Relaxed structures: R-3m KPrO2(10-14) on C2/c BiVO4(010)

2 cells of KPrO2(10-14) on 2 of BiVO4(010), with [20-2-1] along [100]; the film is strained by −0.9% and −3.5% in the plane and +2.0% along its normal. The learned potential PET-MAD placed the film on the substrate, for up to three pairs of terminations. DFT then relaxed up to 6 Å on each side of the interface, with the rest of the substrate held and the rest of the film rigid, and the same atoms of each slab alone.

The interface (16 Bi, 14 K, 92 O, 14 Pr and 16 V atoms), relaxed in r2SCAN+rVV10:
152
Lattice="-5.1087 5.1177 0 -5.112 -5.1177 0 0 0 53.76" pbc="T T F"
O -4.595 -1.139 6.558
O -8.204 1.145 6.553
O -3.094 1.145 6.553
O -4.593 3.979 6.558
Bi -6.381 -2.555 7.529
V -8.945 0.001 7.495
V -3.835 0.001 7.495
Bi -6.38 2.562 7.529
O -5.147 -4.286 8.401
O -7.616 -0.827 8.381
O -2.506 -0.827 8.381
O -5.145 0.831 8.401
O -5.132 -1.796 9.333
O -7.636 1.801 9.34
O -2.525 1.801 9.34
O -5.131 3.321 9.333
V -3.833 -2.56 10.236
Bi -6.386 -0.001 10.238
Bi -1.275 -0.001 10.238
V -3.831 2.557 10.236
O -4.519 -3.791 11.182
O -8.263 -1.323 11.176
O -3.153 -1.323 11.176
O -4.517 1.327 11.182
O -5.676 -1.288 12.284
O -7.1 1.288 12.284
O -1.99 1.288 12.284
O -5.674 3.829 12.284
V -6.389 -2.559 13.205
Bi -8.943 0 13.2
Bi -3.833 0 13.2
V -6.387 2.559 13.205
O -5.112 -3.282 14.121
O -7.666 -1.835 14.121
O -2.555 -1.835 14.121
O -5.11 1.835 14.121
O -5.111 -0.724 15.16
O -7.665 0.723 15.16
O -2.555 0.723 15.16
O -5.109 4.394 15.16
Bi -3.834 -2.559 16.081
V -6.388 0 16.076
V -1.278 0 16.076
Bi -3.832 2.559 16.081
O -5.676 -3.847 16.998
O -7.101 -1.271 16.998
O -1.991 -1.271 16.998
O -5.675 1.271 16.998
O -4.546 -1.271 18.066
O -8.23 1.271 18.066
O -3.12 1.271 18.066
O -4.544 3.847 18.066
Bi -6.389 -2.559 18.983
V -8.943 0 18.988
V -3.833 0 18.988
Bi -6.387 2.559 18.983
O -5.112 -4.394 19.904
O -7.666 -0.724 19.904
O -2.556 -0.723 19.904
O -5.11 0.723 19.904
O -5.111 -1.835 20.942
O -7.665 1.835 20.942
O -2.555 1.835 20.942
O -5.109 3.282 20.942
V -3.834 -2.559 21.858
Bi -6.388 0 21.863
Bi -1.278 0 21.863
V -3.832 2.559 21.858
O -4.547 -3.829 22.78
O -8.231 -1.288 22.78
O -3.12 -1.288 22.78
O -4.545 1.288 22.78
O -2.048 1.25 23.839
O -7.082 1.312 23.849
O -5.643 3.814 23.833
O -5.731 -1.355 23.862
V -6.428 -2.61 24.776
Bi -3.806 -0.051 24.756
Bi -8.856 0.098 24.804
V -6.34 2.581 24.768
O -5.156 -3.316 25.658
O -7.67 -1.797 25.731
O -2.445 -1.754 25.66
O -5.019 1.865 25.699
O -2.567 0.812 26.548
O -7.473 0.774 26.608
O -4.97 4.409 26.828
O -5.006 -0.83 26.951
Bi -3.824 2.593 27.446
V -1.296 0.091 27.508
V -6.378 0.032 27.681
Bi -3.901 -2.44 27.959
O -5.865 -3.77 28.496
O -2.099 -1.005 28.489
O -7.295 -1.065 28.617
O -5.635 1.212 28.649
O -4.24 -2.066 30.01
K -9.175 0.125 30.629
Pr -6.62 -2.393 30.808
Pr -4.036 0.277 30.849
K -6.554 2.805 30.759
O -3.861 2.618 31.033
O -1.734 0.433 31.08
O -6.407 -0.008 31.241
O -6.644 -2.292 33.23
O -4.107 0.264 33.205
Pr -6.499 0.098 33.526
Pr -3.94 2.683 33.526
K -3.931 -2.465 33.605
K -1.404 0.126 33.589
O -8.897 -0.064 33.789
O -6.32 2.505 33.789
O -6.553 0.175 35.993
O -3.996 2.734 35.993
K -6.401 -2.557 36.219
Pr -8.951 0.004 36.22
K -3.844 0.002 36.219
Pr -6.395 2.563 36.22
O -3.688 -2.724 36.444
O -1.132 -0.166 36.444
O -9.039 0.106 38.659
O -6.483 2.665 38.659
Pr -3.772 -2.624 38.886
K -6.33 -0.068 38.885
Pr -1.216 -0.065 38.886
K -3.774 2.491 38.885
O -6.174 -2.794 39.11
O -3.618 -0.235 39.11
O -3.86 -2.522 41.325
O -1.304 0.037 41.325
Pr -6.258 -2.693 41.552
K -8.816 -0.137 41.551
Pr -3.702 -0.135 41.552
K -6.261 2.422 41.551
O -6.104 -0.304 41.776
O -3.548 2.255 41.776
O -6.369 -2.588 43.996
O -3.812 -0.029 43.996
K -3.66 -2.747 44.237
K -1.104 -0.188 44.237
Pr -6.186 -0.215 44.288
Pr -3.63 2.344 44.288
O -8.602 -0.356 44.534
O -6.046 2.203 44.534
O -6.329 -0.069 46.68
O -3.773 2.49 46.68
Pr -8.775 -0.185 46.892
Pr -6.22 2.374 46.892
O -3.422 -2.987 46.977
O -0.866 -0.428 46.977
K -6.156 -2.808 47.124
K -3.6 -0.249 47.124

The strained slab of R-3m KPrO2(10-14) alone (14 K, 28 O and 14 Pr atoms), relaxed in r2SCAN+rVV10:
56
Lattice="-5.1087 5.1177 0 -5.112 -5.1177 0 0 0 30.24" pbc="T T F"
K -9.074 0.125 6.944
K -6.518 2.684 6.948
O -4.145 -2.252 7.084
O -1.589 0.307 7.084
Pr -6.466 -2.49 7.233
Pr -3.91 0.069 7.233
O -6.353 -0.045 7.372
O -3.797 2.514 7.372
O -6.612 -2.343 9.531
O -4.056 0.216 9.53
K -3.893 -2.51 9.809
K -1.337 0.05 9.809
Pr -6.486 0.089 9.759
Pr -3.93 2.648 9.759
O -8.851 -0.103 10.027
O -6.295 2.456 10.027
O -6.539 0.151 12.23
O -3.983 2.71 12.23
K -6.387 -2.582 12.456
Pr -8.937 -0.021 12.457
K -3.831 -0.023 12.456
Pr -6.381 2.538 12.457
O -3.675 -2.749 12.681
O -1.119 -0.19 12.681
O -9.025 0.081 14.896
O -6.469 2.64 14.896
Pr -3.758 -2.649 15.122
K -6.317 -0.092 15.122
Pr -1.203 -0.09 15.122
K -3.761 2.467 15.122
O -6.16 -2.819 15.347
O -3.605 -0.26 15.347
O -3.846 -2.547 17.562
O -1.29 0.012 17.562
Pr -6.245 -2.718 17.788
K -8.803 -0.162 17.788
Pr -3.688 -0.159 17.788
K -6.247 2.397 17.788
O -6.091 -0.329 18.013
O -3.534 2.23 18.013
O -6.355 -2.612 20.233
O -3.798 -0.054 20.233
K -3.646 -2.772 20.474
Pr -6.172 -0.24 20.525
K -1.09 -0.213 20.474
Pr -3.616 2.319 20.525
O -8.589 -0.38 20.77
O -6.033 2.179 20.77
O -6.315 -0.094 22.917
O -3.759 2.465 22.917
Pr -8.762 -0.21 23.129
Pr -6.206 2.349 23.129
O -3.408 -3.012 23.214
O -0.853 -0.453 23.214
K -6.142 -2.832 23.361
K -3.586 -0.273 23.361

The interface (16 Bi, 14 K, 92 O, 14 Pr and 16 V atoms), relaxed in r2SCAN+rVV10:
152
Lattice="-5.1087 5.1177 0 -5.112 -5.1177 0 0 0 53.76" pbc="T T F"
O -7.814 1.825 6.548
O -2.704 1.825 6.548
O -4.989 -1.79 6.578
O -4.987 3.327 6.578
V -3.837 -2.558 7.504
Bi -6.379 -0.02 7.535
Bi -1.269 -0.02 7.535
V -3.836 2.559 7.504
O -4.661 -3.889 8.39
O -8.112 -1.245 8.401
O -3.001 -1.245 8.401
O -4.659 1.229 8.39
O -5.63 -1.258 9.347
O -7.146 1.259 9.346
O -2.035 1.259 9.346
O -5.629 3.86 9.347
V -6.392 -2.56 10.246
Bi -8.941 0.001 10.25
Bi -3.83 0.001 10.25
V -6.391 2.558 10.246
O -5.154 -3.247 11.186
O -7.625 -1.872 11.191
O -2.515 -1.872 11.191
O -5.153 1.871 11.186
O -5.111 -0.724 12.278
O -7.665 0.723 12.278
O -2.555 0.723 12.278
O -5.109 4.394 12.278
Bi -3.834 -2.559 13.199
V -6.388 0 13.194
V -1.278 0 13.194
Bi -3.832 2.559 13.199
O -5.676 -3.847 14.116
O -7.101 -1.271 14.116
O -1.991 -1.271 14.116
O -5.675 1.271 14.116
O -4.546 -1.271 15.184
O -8.23 1.271 15.184
O -3.12 1.271 15.184
O -4.544 3.847 15.184
Bi -6.389 -2.559 16.101
V -8.943 0 16.105
V -3.833 0 16.105
Bi -6.387 2.559 16.101
O -5.112 -4.394 17.021
O -7.666 -0.724 17.021
O -2.556 -0.723 17.021
O -5.11 0.723 17.021
O -5.111 -1.835 18.06
O -7.665 1.835 18.06
O -2.555 1.835 18.06
O -5.109 3.282 18.06
V -3.834 -2.559 18.976
Bi -6.388 0 18.981
Bi -1.278 0 18.981
V -3.832 2.559 18.976
O -4.547 -3.829 19.898
O -8.231 -1.288 19.898
O -3.12 -1.288 19.898
O -4.545 1.288 19.898
O -5.676 -1.288 20.966
O -7.1 1.288 20.966
O -1.99 1.288 20.966
O -5.674 3.829 20.966
V -6.389 -2.559 21.888
Bi -8.943 0 21.883
Bi -3.833 0 21.883
V -6.387 2.559 21.888
O -5.112 -3.282 22.804
O -7.666 -1.835 22.804
O -2.555 -1.835 22.804
O -5.11 1.835 22.804
O -5.077 -0.77 23.846
O -2.534 0.757 23.841
O -7.593 0.672 23.867
O -5.137 4.427 23.858
Bi -3.78 -2.527 24.765
V -6.336 -0.032 24.781
V -1.297 0.059 24.776
Bi -3.923 2.652 24.809
O -5.694 -3.74 25.705
O -7.139 -1.276 25.735
O -2.076 -1.151 25.671
O -5.628 1.235 25.663
O -4.649 -1.292 26.562
O -4.608 4.039 26.625
O -3.131 1.416 26.848
O -8.115 1.385 26.967
Bi -6.426 -2.549 27.459
V -3.924 -0.024 27.523
V -8.976 0.013 27.696
Bi -6.502 2.49 27.97
O -2.826 -0.831 28.501
O -5.18 0.522 28.509
O -7.879 -0.906 28.633
O -5.046 -4.352 28.661
O -6.863 2.158 30.026
K -3.951 2.336 30.645
Pr -6.544 -0.224 30.819
K -1.514 -0.156 30.769
Pr -4.099 -2.753 30.862
O -6.439 -2.578 31.044
O -4.252 -0.45 31.095
O -8.926 -0.005 31.254
O -4.085 -2.823 33.218
O -6.642 -0.246 33.244
Pr -6.502 -2.656 33.539
Pr -9.03 -0.099 33.54
K -3.95 -0.114 33.603
K -6.472 2.476 33.614
O -1.215 0.081 33.801
O -3.76 2.619 33.8
O -6.544 -2.724 36.006
O -9.098 -0.165 36.006
K -3.836 -2.55 36.232
K -6.39 0.009 36.232
Pr -1.276 0.006 36.233
Pr -3.83 2.565 36.233
O -3.678 0.176 36.457
O -6.232 2.735 36.457
O -1.363 -0.096 38.672
O -3.918 2.463 38.672
K -6.322 -2.481 38.898
K -8.876 0.078 38.898
Pr -3.762 0.076 38.899
Pr -6.316 2.634 38.899
O -3.61 -2.313 39.123
O -6.164 0.245 39.123
O -3.849 -0.027 41.338
O -6.404 2.532 41.338
Pr -3.694 -2.414 41.565
Pr -6.248 0.145 41.565
K -1.141 0.147 41.564
K -3.696 2.706 41.564
O -6.096 -2.244 41.789
O -8.65 0.315 41.789
O -3.804 -2.52 44.01
O -6.358 0.039 44.01
Pr -6.177 -2.334 44.301
Pr -8.732 0.225 44.301
K -3.65 0.199 44.25
K -6.204 2.757 44.25
O -0.927 0.366 44.547
O -3.482 2.925 44.547
O -6.32 -2.479 46.693
O -8.875 0.079 46.693
Pr -1.1 0.196 46.905
Pr -3.655 2.754 46.905
O -3.412 0.438 46.99
O -5.966 2.997 46.99
K -3.591 -2.3 47.138
K -6.146 0.259 47.138
